Relaxed structures: R-3m RbLuSe2(11-20) on P63/mmc MoTe2(0001)

2 cells of RbLuSe2(11-20) on 10 of MoTe2(0001), with [1-100] along [11-20]; the film is strained by +0.7% and −3.7% in the plane and +1.7% along its normal. The learned potential PET-MAD placed the film on the substrate, for up to three pairs of terminations. DFT then relaxed up to 6 Å on each side of the interface, with the rest of the substrate held and the rest of the film rigid, and the same atoms of each slab alone.

The interface (18 Lu, 40 Mo, 18 Rb, 36 Se and 80 Te atoms), relaxed in r2SCAN+rVV10:
192
Lattice="-7.0916 0 0 -1.7729 -15.3538 0 0 0 60.48" pbc="T T F"
Te -7.097 -14.33 7.557
Te -3.551 -14.33 7.557
Te -5.324 -11.259 7.557
Te -1.778 -11.259 7.557
Te -7.097 -8.189 7.557
Te -3.551 -8.189 7.557
Te -5.324 -5.118 7.557
Te -1.778 -5.118 7.557
Te -7.097 -2.047 7.557
Te -3.551 -2.047 7.557
Mo -5.326 -13.306 9.346
Mo -1.78 -13.306 9.346
Mo -7.099 -10.235 9.346
Mo -3.553 -10.235 9.346
Mo -5.326 -7.164 9.346
Mo -1.78 -7.164 9.346
Mo -7.099 -4.094 9.346
Mo -3.553 -4.094 9.346
Mo -5.326 -1.023 9.346
Mo -1.78 -1.023 9.346
Te -7.098 -14.33 11.14
Te -3.552 -14.33 11.14
Te -5.325 -11.26 11.14
Te -1.779 -11.26 11.14
Te -7.098 -8.189 11.14
Te -3.552 -8.189 11.14
Te -5.325 -5.118 11.14
Te -1.779 -5.118 11.14
Te -7.097 -2.047 11.14
Te -3.552 -2.047 11.14
Te -5.319 -13.307 14.618
Te -1.773 -13.307 14.618
Te -7.092 -10.236 14.618
Te -3.546 -10.236 14.618
Te -5.319 -7.165 14.618
Te -1.773 -7.165 14.618
Te -7.092 -4.094 14.618
Te -3.546 -4.094 14.618
Te -5.319 -1.024 14.618
Te -1.773 -1.024 14.618
Mo -7.092 -14.33 16.413
Mo -3.546 -14.33 16.413
Mo -5.319 -11.259 16.413
Mo -1.773 -11.259 16.413
Mo -7.092 -8.189 16.413
Mo -3.546 -8.189 16.413
Mo -5.319 -5.118 16.413
Mo -1.773 -5.118 16.413
Mo -7.092 -2.047 16.413
Mo -3.546 -2.047 16.413
Te -5.319 -13.307 18.209
Te -1.773 -13.307 18.209
Te -7.092 -10.236 18.209
Te -3.546 -10.236 18.209
Te -5.319 -7.165 18.209
Te -1.773 -7.165 18.209
Te -7.092 -4.094 18.209
Te -3.546 -4.094 18.209
Te -5.319 -1.024 18.209
Te -1.773 -1.024 18.209
Te -7.092 -14.33 21.738
Te -3.546 -14.33 21.738
Te -5.319 -11.259 21.738
Te -1.773 -11.259 21.738
Te -7.092 -8.189 21.738
Te -3.546 -8.189 21.738
Te -5.319 -5.118 21.738
Te -1.773 -5.118 21.738
Te -7.092 -2.047 21.738
Te -3.546 -2.047 21.738
Mo -5.319 -13.307 23.533
Mo -1.773 -13.307 23.533
Mo -7.092 -10.236 23.533
Mo -3.546 -10.236 23.533
Mo -5.319 -7.165 23.533
Mo -1.773 -7.165 23.533
Mo -7.092 -4.094 23.533
Mo -3.546 -4.094 23.533
Mo -5.319 -1.024 23.533
Mo -1.773 -1.024 23.533
Te -7.092 -14.33 25.328
Te -3.546 -14.33 25.328
Te -5.319 -11.259 25.328
Te -1.773 -11.259 25.328
Te -7.092 -8.189 25.328
Te -3.546 -8.189 25.328
Te -5.319 -5.118 25.328
Te -1.773 -5.118 25.328
Te -7.092 -2.047 25.328
Te -3.546 -2.047 25.328
Te -5.312 -13.307 28.796
Te -1.745 -13.322 28.798
Te -7.068 -10.241 28.788
Te -3.535 -10.231 28.804
Te -5.292 -7.165 28.799
Te -1.747 -7.175 28.805
Te -7.077 -4.089 28.812
Te -3.525 -4.107 28.803
Te -5.321 -1.027 28.804
Te -1.765 -1.03 28.797
Mo -7.063 -14.346 30.61
Mo -3.541 -14.33 30.574
Mo -5.31 -11.264 30.596
Mo -1.749 -11.264 30.572
Mo -7.056 -8.202 30.586
Mo -3.526 -8.182 30.607
Mo -5.305 -5.124 30.593
Mo -1.745 -5.133 30.601
Mo -7.089 -2.039 30.613
Mo -3.548 -2.046 30.58
Te -5.288 -13.305 32.392
Te -1.76 -13.321 32.362
Te -7.087 -10.247 32.39
Te -3.522 -10.242 32.368
Te -5.303 -7.158 32.405
Te -1.727 -7.188 32.379
Te -7.079 -4.097 32.39
Te -3.518 -4.092 32.366
Te -5.306 -1.036 32.412
Te -1.797 -1.006 32.38
Rb -2.406 -11.73 35.565
Rb -5.146 -4.101 35.594
Se -6.831 -14.227 35.787
Se -5.131 -9.293 35.787
Se -0.603 -1.673 35.827
Se -2.48 -6.482 35.854
Lu -7.346 -7.897 36.279
Lu -2.835 -0.27 36.254
Rb -5.971 -11.764 37.818
Lu -3.791 -7.921 37.822
Lu -6.39 -0.247 37.81
Rb -1.546 -4.076 37.877
Se -3.415 -14.023 37.99
Se -1.446 -9.499 38.006
Se -6.12 -6.34 38.026
Se -4.059 -1.83 38.006
Se -7.018 -14.123 40.012
Se -4.931 -9.405 40.014
Se -2.61 -6.452 40.023
Se -0.476 -1.718 40.019
Rb -2.428 -11.767 40.085
Lu -7.314 -7.924 40.096
Rb -5.084 -4.082 40.088
Lu -2.863 -0.246 40.086
Se -3.491 -14.107 42.112
Rb -5.976 -11.762 42.113
Se -1.366 -9.417 42.114
Lu -3.758 -7.925 42.113
Se -6.151 -6.43 42.112
Rb -1.544 -4.085 42.113
Se -4.026 -1.74 42.114
Lu -6.418 -0.248 42.113
Se -7.037 -14.107 44.203
Rb -2.43 -11.762 44.204
Se -4.912 -9.417 44.205
Lu -7.304 -7.925 44.203
Se -2.605 -6.43 44.203
Rb -5.09 -4.085 44.204
Se -0.48 -1.74 44.205
Lu -2.872 -0.248 44.203
Se -3.491 -14.107 46.293
Rb -5.976 -11.762 46.294
Se -1.366 -9.417 46.295
Lu -3.758 -7.925 46.294
Se -6.151 -6.43 46.293
Rb -1.544 -4.085 46.294
Se -4.026 -1.74 46.295
Lu -6.418 -0.248 46.294
Rb -2.425 -11.766 48.299
Lu -7.304 -7.925 48.32
Rb -5.084 -4.089 48.299
Lu -2.871 -0.248 48.32
Se -7.024 -14.116 48.408
Se -4.925 -9.413 48.41
Se -2.592 -6.439 48.408
Se -0.493 -1.736 48.41
Se -3.408 -13.98 50.401
Se -1.449 -9.548 50.4
Se -6.068 -6.303 50.401
Se -4.109 -1.871 50.4
Rb -5.976 -11.766 50.611
Lu -3.761 -7.926 50.648
Rb -1.544 -4.089 50.611
Lu -6.42 -0.248 50.648
Lu -7.307 -7.925 52.09
Lu -2.875 -0.248 52.09
Se -6.827 -14.231 52.686
Se -5.125 -9.294 52.69
Se -2.394 -6.554 52.686
Se -0.693 -1.617 52.69
Rb -2.427 -11.766 52.968
Rb -5.087 -4.089 52.968

The strained slab of R-3m RbLuSe2(11-20) alone (18 Lu, 18 Rb and 36 Se atoms), relaxed in r2SCAN+rVV10:
72
Lattice="-7.0916 0 0 -1.7729 -15.3538 0 0 0 30.72" pbc="T T F"
Rb -2.415 -11.769 6.582
Rb -5.084 -4.09 6.58
Se -6.826 -14.231 6.91
Se -5.107 -9.297 6.909
Se -2.394 -6.553 6.91
Se -0.674 -1.621 6.91
Lu -7.296 -7.926 7.49
Lu -2.864 -0.25 7.49
Lu -3.751 -7.926 8.939
Lu -6.41 -0.25 8.94
Rb -5.966 -11.764 8.973
Rb -1.533 -4.088 8.975
Se -3.405 -13.999 9.178
Se -1.436 -9.53 9.178
Se -6.064 -6.322 9.178
Se -4.096 -1.854 9.178
Se -7.02 -14.132 11.162
Se -4.913 -9.398 11.162
Se -2.588 -6.455 11.162
Se -0.481 -1.72 11.162
Rb -2.417 -11.765 11.269
Lu -7.296 -7.926 11.258
Rb -5.081 -4.087 11.27
Lu -2.864 -0.248 11.258
Se -3.484 -14.108 13.272
Rb -5.968 -11.763 13.274
Se -1.359 -9.418 13.274
Lu -3.751 -7.926 13.273
Se -6.143 -6.431 13.272
Rb -1.536 -4.086 13.274
Se -4.018 -1.741 13.274
Lu -6.41 -0.249 13.273
Se -7.03 -14.108 15.363
Rb -2.422 -11.763 15.364
Se -4.904 -9.418 15.365
Lu -7.297 -7.926 15.364
Se -2.597 -6.431 15.363
Rb -5.082 -4.086 15.364
Se -0.472 -1.741 15.365
Lu -2.864 -0.249 15.364
Se -3.484 -14.108 17.454
Rb -5.968 -11.763 17.455
Se -1.359 -9.418 17.456
Lu -3.751 -7.926 17.454
Se -6.143 -6.431 17.454
Rb -1.536 -4.086 17.455
Se -4.018 -1.741 17.456
Lu -6.41 -0.249 17.454
Rb -2.417 -11.767 19.459
Lu -7.296 -7.926 19.481
Rb -5.077 -4.09 19.459
Lu -2.864 -0.249 19.481
Se -7.016 -14.117 19.569
Se -4.918 -9.414 19.57
Se -2.584 -6.44 19.569
Se -0.485 -1.737 19.57
Se -3.401 -13.981 21.561
Se -1.442 -9.549 21.56
Se -6.06 -6.304 21.561
Se -4.101 -1.872 21.56
Rb -5.969 -11.767 21.771
Lu -3.753 -7.926 21.808
Rb -1.536 -4.09 21.771
Lu -6.412 -0.249 21.808
Lu -7.299 -7.926 23.25
Lu -2.867 -0.249 23.25
Se -6.819 -14.232 23.846
Se -2.387 -6.555 23.846
Se -5.117 -9.295 23.851
Se -0.685 -1.618 23.851
Rb -2.419 -11.767 24.129
Rb -5.079 -4.09 24.129
